Relaxed crystal structures

Ni3Ga2Ge (P-62m), relaxed in r2SCAN:
{"group": "P-62m", "cell": {"a": 6.109, "c": 2.615}, "sites": [["Ni", "3f", 0.3258, 0, 0], ["Ga", "2d", "1/3", "2/3", 0.5], ["Ge", "1b", 0, 0, 0.5]]}

Ni3Ga2Ge (C2/m), relaxed in r2SCAN:
{"group": "C2/m", "cell": {"a": 11.507, "b": 11.528, "c": 4.9, "beta": 103.42}, "sites": [["Ni", "2a", 0, 0, 0], ["Ni", "4g", 0, 0.3273, 0], ["Ni", "2c", 0, 0, 0.5], ["Ni", "4h", 0, 0.3294, 0.5], ["Ni", "4i", 0.2016, 0, 0.3411], ["Ni", "8j", 0.2012, 0.3321, 0.3414], ["Ga", "4i", 0.1924, 0, 0.8347], ["Ga", "8j", 0.1883, 0.3351, 0.836], ["Ga", "4i", 0.4287, 0, 0.7025], ["Ge", "8j", 0.4236, 0.3349, 0.6956]]}

Ni3Ga2Ge (Pnma), relaxed in r2SCAN:
{"group": "Pnma", "cell": {"a": 4.903, "b": 11.511, "c": 11.197}, "sites": [["Ni", "4c", 0.6336, 0.25, 0.2456], ["Ni", "8d", 0.6355, 0.5782, 0.2467], ["Ni", "4c", 0.8692, 0.25, 0.0472], ["Ni", "8d", 0.8679, 0.5821, 0.0482], ["Ga", "4c", 0.3638, 0.25, 0.0582], ["Ga", "8d", 0.3666, 0.5852, 0.062], ["Ga", "4c", 0.9044, 0.75, 0.178], ["Ge", "8d", 0.9046, 0.0851, 0.173]]}

Ni3Ga2Ge (C2/m), relaxed in r2SCAN:
{"group": "C2/m", "cell": {"a": 51.509, "b": 3.875, "c": 4.9, "beta": 99.33}, "sites": [["Ni", "2a", 0, 0, 0], ["Ni", "2c", 0, 0, 0.5], ["Ni", "4i", 0.0439, 0, 0.3049], ["Ni", "4i", 0.5659, 0, 0.6016], ["Ni", "4i", 0.6098, 0, 0.9071], ["Ni", "4i", 0.6104, 0, 0.415], ["Ni", "4i", 0.6524, 0, 0.2276], ["Ni", "4i", 0.6952, 0, 0.5474], ["Ni", "4i", 0.6945, 0, 0.0405], ["Ni", "4i", 0.7389, 0, 0.852], ["Ga", "4i", 0.0421, 0, 0.8026], ["Ga", "4i", 0.5685, 0, 0.1078], ["Ga", "4i", 0.1243, 0, 0.1812], ["Ga", "4i", 0.6526, 0, 0.7276], ["Ga", "4i", 0.1807, 0, 0.2738], ["Ga", "4i", 0.7367, 0, 0.3468], ["Ge", "4i", 0.5167, 0, 0.2913], ["Ge", "4i", 0.0936, 0, 0.6176], ["Ge", "4i", 0.2116, 0, 0.8381]]}

Ni3Ga2Ge (P6/mmm), relaxed in r2SCAN:
{"group": "P6/mmm", "cell": {"a": 4.925, "c": 7.901}, "sites": [["Ni", "6i", 0.5, 0, 0.2537], ["Ga", "2e", 0, 0, 0.2421], ["Ga", "2c", "1/3", "2/3", 0], ["Ge", "2d", "1/3", "2/3", 0.5]]}

Ni3Ga2Ge (Pnma), relaxed in r2SCAN:
{"group": "Pnma", "cell": {"a": 5.49, "b": 9.574, "c": 6.012}, "sites": [["Ni", "4c", 0.0075, 0.25, 0.1902], ["Ni", "8d", 0.0068, 0.5968, 0.1897], ["Ge", "4c", 0.182, 0.25, 0.5567], ["Ga", "8d", 0.1934, 0.5764, 0.5791]]}

Ni3Ga2Ge (C2/m), relaxed in r2SCAN:
{"group": "C2/m", "cell": {"a": 16.384, "b": 3.964, "c": 4.861, "beta": 98.34}, "sites": [["Ni", "2a", 0, 0, 0], ["Ni", "2c", 0, 0, 0.5], ["Ni", "4i", 0.5729, 0, 0.2733], ["Ni", "4i", 0.7097, 0, 0.6281], ["Ge", "4i", 0.5725, 0, 0.7826], ["Ga", "4i", 0.142, 0, 0.4022], ["Ga", "4i", 0.7198, 0, 0.1312]]}

Ni3Ga2Ge (C2/m), relaxed in r2SCAN:
{"group": "C2/m", "cell": {"a": 11.463, "b": 11.67, "c": 4.845, "beta": 102.31}, "sites": [["Ni", "2a", 0, 0, 0], ["Ni", "4g", 0, 0.3346, 0], ["Ni", "2c", 0, 0, 0.5], ["Ni", "4h", 0, 0.3336, 0.5], ["Ni", "4i", 0.2054, 0, 0.3384], ["Ni", "8j", 0.2034, 0.3298, 0.331], ["Ga", "4i", 0.1868, 0, 0.83], ["Ge", "8j", 0.1876, 0.3353, 0.8258], ["Ga", "4i", 0.4231, 0, 0.6989], ["Ga", "8j", 0.429, 0.3347, 0.7058]]}

Ni3Ga2Ge (Pmma), relaxed in r2SCAN:
{"group": "Pmma", "cell": {"a": 4.93, "b": 3.946, "c": 8.538}, "sites": [["Ni", "2a", 0, 0, 0], ["Ni", "2e", 0.25, 0, 0.2489], ["Ni", "2c", 0, 0, 0.5], ["Ge", "2f", 0.25, 0.5, 0.0864], ["Ga", "2f", 0.25, 0.5, 0.4195], ["Ga", "2e", 0.25, 0, 0.746]]}

NiGa (C2/m), relaxed in r2SCAN:
{"group": "C2/m", "cell": {"a": 11.413, "b": 3.894, "c": 4.872, "beta": 102.95}, "sites": [["Ni", "2a", 0, 0, 0], ["Ni", "2c", 0, 0, 0.5], ["Ni", "4i", 0.2033, 0, 0.3407], ["Ga", "4i", 0.1887, 0, 0.834], ["Ga", "4i", 0.4236, 0, 0.6991]]}

Ni3Ga2Ge (Imma), relaxed in r2SCAN:
{"group": "Imma", "cell": {"a": 7.885, "b": 4.935, "c": 8.532}, "sites": [["Ni", "8f", 0.244, 0, 0], ["Ni", "4c", 0.25, 0.25, 0.25], ["Ga", "4d", 0.25, 0.25, 0.75], ["Ge", "4e", 0, 0.25, 0.089], ["Ga", "4e", 0, 0.25, 0.4229]]}

Ni3Ga2Ge (Immm), relaxed in r2SCAN:
{"group": "Immm", "cell": {"a": 4.929, "b": 8.545, "c": 7.88}, "sites": [["Ni", "8k", 0.25, 0.25, 0.25], ["Ni", "4j", 0.5, 0, 0.258], ["Ga", "4i", 0, 0, 0.2504], ["Ge", "4g", 0, 0.3275, 0], ["Ga", "4h", 0, 0.3385, 0.5]]}
